Relaxed structures: Fm-3m Ar(110) on P3221 SiO2(10-10)

4 cells of Ar(110) on 3 of SiO2(10-10), with [001] along [0001]; the film is strained by +4.0% and −0.1% in the plane and −1.5% along its normal. The learned potential PET-MAD placed the film on the substrate, for up to three pairs of terminations. DFT then relaxed up to 6 Å on each side of the interface, with the rest of the substrate held and the rest of the film rigid, and the same atoms of each slab alone.

The interface (Ar40O90Si45), relaxed in r2SCAN+rVV10:
175
Lattice="0 5.3827 0 -14.622 0 0 0 0 53.76" pbc="T T F"
O -13.638 3.945 6.953
O -8.764 3.945 6.953
O -3.89 3.945 6.953
O -11.87 0.761 7.191
O -6.996 0.761 7.191
O -2.122 0.761 7.191
Si -13.154 5.165 7.742
Si -8.28 5.165 7.742
Si -3.406 5.165 7.742
O -14.216 1.032 8.049
O -9.342 1.032 8.049
O -4.468 1.032 8.049
Si -10.784 1.584 7.96
Si -5.91 1.584 7.96
Si -1.036 1.584 7.96
O -11.064 2.802 8.904
O -6.19 2.802 8.904
O -1.316 2.802 8.904
O -12.652 4.863 9.307
O -7.778 4.863 9.307
O -2.904 4.863 9.307
Si -11.986 3.586 10.002
Si -7.112 3.586 10.002
Si -2.238 3.586 10.002
O -12.996 2.469 10.577
O -8.122 2.469 10.577
O -3.248 2.469 10.577
O -11.05 4.16 11.188
O -6.176 4.16 11.188
O -1.302 4.16 11.188
O -10.09 1.18 11.711
O -5.216 1.18 11.711
O -0.342 1.18 11.711
Si -13.493 1.802 11.956
Si -8.619 1.802 11.956
Si -3.745 1.802 11.956
Si -11.053 0 12.257
Si -6.179 0 12.257
Si -1.305 0 12.257
O -12.53 0.604 12.483
O -7.656 0.604 12.483
O -2.782 0.604 12.483
O -13.515 2.984 13.051
O -8.641 2.984 13.051
O -3.767 2.984 13.051
O -10.51 4.779 13.649
O -5.636 4.779 13.649
O -0.762 4.779 13.649
Si -14.449 3.588 14.218
Si -9.575 3.588 14.218
Si -4.701 3.588 14.218
O -10.51 2.398 14.786
O -5.636 2.398 14.786
O -0.762 2.398 14.786
O -13.515 4.193 15.384
O -8.641 4.193 15.384
O -3.767 4.193 15.384
O -12.53 1.19 15.952
O -7.656 1.19 15.952
O -2.782 1.19 15.952
Si -11.053 1.794 16.178
Si -6.179 1.794 16.178
Si -1.305 1.794 16.178
Si -13.49 0 16.478
Si -8.616 0 16.478
Si -3.742 0 16.478
O -10.093 0.604 16.704
O -5.219 0.604 16.704
O -0.345 0.604 16.704
O -11.078 2.984 17.272
O -6.204 2.984 17.272
O -1.33 2.984 17.272
O -12.947 4.779 17.87
O -8.073 4.779 17.87
O -3.199 4.779 17.87
Si -12.012 3.588 18.439
Si -7.138 3.588 18.439
Si -2.264 3.588 18.439
O -12.947 2.398 19.007
O -8.073 2.398 19.007
O -3.199 2.398 19.007
O -11.078 4.193 19.605
O -6.204 4.193 19.605
O -1.33 4.193 19.605
O -10.093 1.19 20.173
O -5.219 1.19 20.173
O -0.345 1.19 20.173
Si -13.49 1.794 20.399
Si -8.616 1.794 20.399
Si -3.742 1.794 20.399
Si -11.053 0 20.699
Si -6.179 0 20.699
Si -1.305 0 20.699
O -12.53 0.604 20.925
O -7.656 0.604 20.925
O -2.782 0.604 20.925
O -13.515 2.984 21.493
O -8.641 2.984 21.493
O -3.767 2.984 21.493
O -10.509 4.784 22.091
O -5.632 4.784 22.092
O -0.755 4.782 22.093
Si -14.435 3.6 22.668
Si -9.565 3.601 22.664
Si -4.699 3.593 22.662
O -10.498 2.415 23.247
O -5.634 2.404 23.231
O -0.743 2.419 23.265
O -13.495 4.208 23.83
O -8.624 4.21 23.821
O -3.768 4.188 23.839
O -12.517 1.206 24.412
O -7.647 1.201 24.402
O -2.762 1.176 24.382
Si -11.03 1.797 24.638
Si -6.168 1.802 24.631
Si -1.287 1.778 24.639
Si -13.464 0.01 24.94
Si -8.601 0.01 24.934
Si -3.737 0.009 24.929
O -10.078 0.607 25.146
O -5.207 0.616 25.138
O -0.321 0.603 25.155
O -11.114 2.999 25.733
O -6.236 3.014 25.713
O -1.408 2.957 25.759
O -8.07 4.745 26.309
O -3.195 4.749 26.311
O -12.923 4.754 26.32
Si -12.346 3.316 26.732
Si -7.457 3.327 26.739
Si -2.707 3.267 26.674
O -3.436 2.255 27.529
O -8.103 2.286 27.623
O -12.964 2.327 27.693
Ar -5.885 4.807 28.478
Ar -9.971 5.216 28.977
Ar -2.27 5.176 29.44
Ar -13.384 5.256 29.841
Ar -7.846 2.645 30.988
Ar -4.23 2.581 31.052
Ar -11.422 2.586 31.181
Ar -0.585 2.587 31.312
Ar -11.632 5.328 33.527
Ar -7.974 5.342 33.486
Ar -4.276 5.316 33.503
Ar -0.645 5.319 33.556
Ar -13.438 2.641 35.277
Ar -9.783 2.641 35.277
Ar -6.127 2.641 35.277
Ar -2.472 2.641 35.277
Ar -11.61 5.333 37.079
Ar -7.955 5.333 37.079
Ar -4.299 5.333 37.079
Ar -0.644 5.333 37.079
Ar -13.438 2.641 38.881
Ar -9.783 2.641 38.881
Ar -6.127 2.641 38.881
Ar -2.472 2.641 38.881
Ar -11.61 5.333 40.683
Ar -7.955 5.333 40.683
Ar -4.299 5.333 40.683
Ar -0.644 5.333 40.683
Ar -13.444 2.634 42.616
Ar -9.789 2.634 42.616
Ar -6.133 2.634 42.616
Ar -2.478 2.634 42.616
Ar -11.619 5.322 44.539
Ar -7.963 5.322 44.539
Ar -4.308 5.322 44.539
Ar -0.652 5.322 44.539
Ar -13.445 2.634 46.366
Ar -9.789 2.634 46.366
Ar -6.134 2.634 46.366
Ar -2.478 2.634 46.366

The strained slab of Fm-3m Ar(110) alone (Ar40), relaxed in r2SCAN+rVV10:
40
Lattice="0 5.3827 0 -14.622 0 0 0 0 30.24" pbc="T T F"
Ar -13.354 4.607 6.763
Ar -9.704 4.615 6.754
Ar -6.058 4.618 6.766
Ar -2.386 4.616 6.782
Ar -11.541 1.92 8.613
Ar -7.897 1.914 8.628
Ar -4.245 1.918 8.614
Ar -0.585 1.917 8.608
Ar -13.352 4.623 10.523
Ar -9.687 4.629 10.535
Ar -6.013 4.612 10.521
Ar -2.386 4.618 10.524
Ar -11.394 1.94 12.396
Ar -7.738 1.94 12.396
Ar -4.083 1.94 12.396
Ar -0.427 1.94 12.396
Ar -13.221 4.631 14.198
Ar -9.566 4.631 14.198
Ar -5.91 4.631 14.198
Ar -2.255 4.631 14.198
Ar -11.394 1.94 16
Ar -7.738 1.94 16
Ar -4.083 1.94 16
Ar -0.427 1.94 16
Ar -13.221 4.631 17.803
Ar -9.566 4.631 17.803
Ar -5.91 4.631 17.803
Ar -2.255 4.631 17.803
Ar -11.4 1.933 19.736
Ar -7.744 1.933 19.736
Ar -4.089 1.933 19.736
Ar -0.433 1.933 19.736
Ar -13.23 4.621 21.658
Ar -9.574 4.621 21.658
Ar -5.919 4.621 21.658
Ar -2.263 4.621 21.658
Ar -11.4 1.933 23.486
Ar -7.745 1.933 23.486
Ar -4.089 1.933 23.486
Ar -0.434 1.933 23.486

The interface (Ar40O90Si45), relaxed in r2SCAN+rVV10:
175
Lattice="0 5.3827 0 -14.622 0 0 0 0 53.76" pbc="T T F"
O -10.149 4.505 6.63
O -5.275 4.505 6.63
O -0.401 4.505 6.63
Si -9.779 3.753 7.881
Si -4.905 3.753 7.881
Si -0.031 3.753 7.881
O -10.487 2.419 8.423
O -5.613 2.419 8.423
O -0.739 2.419 8.423
O -13.547 4.196 8.977
O -8.673 4.196 8.977
O -3.799 4.196 8.977
O -12.494 1.178 9.567
O -7.62 1.178 9.567
O -2.746 1.178 9.567
Si -11.027 1.794 9.812
Si -6.153 1.794 9.812
Si -1.279 1.794 9.812
Si -13.462 5.38 10.088
Si -8.588 5.38 10.088
Si -3.714 5.38 10.088
O -10.067 0.599 10.319
O -5.193 0.599 10.319
O -0.319 0.599 10.319
O -11.06 2.972 10.915
O -6.186 2.972 10.915
O -1.312 2.972 10.915
O -12.926 4.76 11.472
O -8.052 4.76 11.472
O -3.178 4.76 11.472
Si -12.003 3.579 12.075
Si -7.129 3.579 12.075
Si -2.255 3.579 12.075
O -12.946 2.396 12.639
O -8.072 2.396 12.639
O -3.198 2.396 12.639
O -11.078 4.193 13.24
O -6.204 4.193 13.24
O -1.33 4.193 13.24
O -10.093 1.19 13.808
O -5.219 1.19 13.808
O -0.345 1.19 13.808
Si -13.49 1.794 14.034
Si -8.616 1.794 14.034
Si -3.742 1.794 14.034
Si -11.053 0 14.334
Si -6.179 0 14.334
Si -1.305 0 14.334
O -12.53 0.604 14.56
O -7.656 0.604 14.56
O -2.782 0.604 14.56
O -13.515 2.984 15.128
O -8.641 2.984 15.128
O -3.767 2.984 15.128
O -10.51 4.779 15.726
O -5.636 4.779 15.726
O -0.762 4.779 15.726
Si -14.449 3.588 16.294
Si -9.575 3.588 16.294
Si -4.701 3.588 16.294
O -10.51 2.398 16.863
O -5.636 2.398 16.863
O -0.762 2.398 16.863
O -13.515 4.193 17.461
O -8.641 4.193 17.461
O -3.767 4.193 17.461
O -12.53 1.19 18.029
O -7.656 1.19 18.029
O -2.782 1.19 18.029
Si -11.053 1.794 18.255
Si -6.179 1.794 18.255
Si -1.305 1.794 18.255
Si -13.49 0 18.555
Si -8.616 0 18.555
Si -3.742 0 18.555
O -10.093 0.604 18.781
O -5.219 0.604 18.781
O -0.345 0.604 18.781
O -11.078 2.984 19.349
O -6.204 2.984 19.349
O -1.33 2.984 19.349
O -12.947 4.779 19.947
O -8.073 4.779 19.947
O -3.199 4.779 19.947
Si -12.012 3.588 20.516
Si -7.138 3.588 20.516
Si -2.264 3.588 20.516
O -12.947 2.398 21.084
O -8.073 2.398 21.084
O -3.199 2.398 21.084
O -11.078 4.193 21.682
O -6.204 4.193 21.682
O -1.33 4.193 21.682
O -10.093 1.19 22.25
O -5.219 1.19 22.25
O -0.345 1.19 22.25
Si -13.49 1.794 22.476
Si -8.616 1.794 22.476
Si -3.742 1.794 22.476
Si -1.313 0.005 22.755
Si -11.035 5.338 22.834
Si -6.193 5.372 22.77
O -12.51 0.633 23.027
O -7.644 0.598 22.995
O -2.802 0.608 23.015
O -13.492 3.12 23.386
O -8.689 2.905 23.601
O -3.643 3.096 23.594
O -0.907 4.722 24.148
O -10.612 4.544 24.189
O -5.617 4.75 24.165
Si -14.31 3.754 24.598
Si -4.305 4.055 24.768
Si -9.606 3.413 24.858
O -0.33 2.475 25.351
O -8.423 4.306 25.537
O -13.357 4.673 25.473
O -10.211 2.16 25.704
O -4.699 2.736 25.794
O -3.681 5.323 25.755
O -6.904 1.074 26.509
Si -3.606 1.376 26.625
Si -7.87 5.099 26.796
O -2.161 1.971 27.002
Si -0.423 2.281 26.953
Si -6.023 2.361 26.967
Si -13.36 5.03 27.053
O -11.839 0.191 27.235
Si -10.545 1.343 27.288
O -6.732 3.79 27.296
O -14.404 0.881 27.422
O -9.155 0.347 27.517
O -14.303 3.629 27.581
O -4.765 1.584 27.776
O -10.767 2.455 28.317
Ar -2.688 4.661 29.096
Ar -13.103 4.742 30.336
Ar -6.063 4.769 30.337
Ar -9.619 4.627 30.485
Ar -0.79 2.03 30.742
Ar -4.181 2.02 31.922
Ar -11.51 1.999 32.073
Ar -7.82 1.983 32.124
Ar -2.19 4.689 33.498
Ar -13.229 4.666 33.924
Ar -5.897 4.659 33.907
Ar -9.58 4.667 33.978
Ar -11.378 1.975 35.689
Ar -7.722 1.975 35.689
Ar -4.067 1.975 35.689
Ar -0.411 1.975 35.689
Ar -13.206 4.666 37.491
Ar -9.55 4.666 37.491
Ar -5.895 4.666 37.491
Ar -2.239 4.666 37.491
Ar -11.378 1.975 39.293
Ar -7.722 1.975 39.293
Ar -4.067 1.975 39.293
Ar -0.411 1.975 39.293
Ar -13.206 4.666 41.095
Ar -9.55 4.666 41.095
Ar -5.895 4.666 41.095
Ar -2.239 4.666 41.095
Ar -11.384 1.968 43.028
Ar -7.729 1.968 43.028
Ar -4.073 1.968 43.028
Ar -0.418 1.968 43.028
Ar -13.214 4.656 44.951
Ar -9.559 4.656 44.951
Ar -5.903 4.656 44.951
Ar -2.248 4.656 44.951
Ar -11.385 1.967 46.778
Ar -7.729 1.967 46.778
Ar -4.074 1.967 46.778
Ar -0.418 1.967 46.778
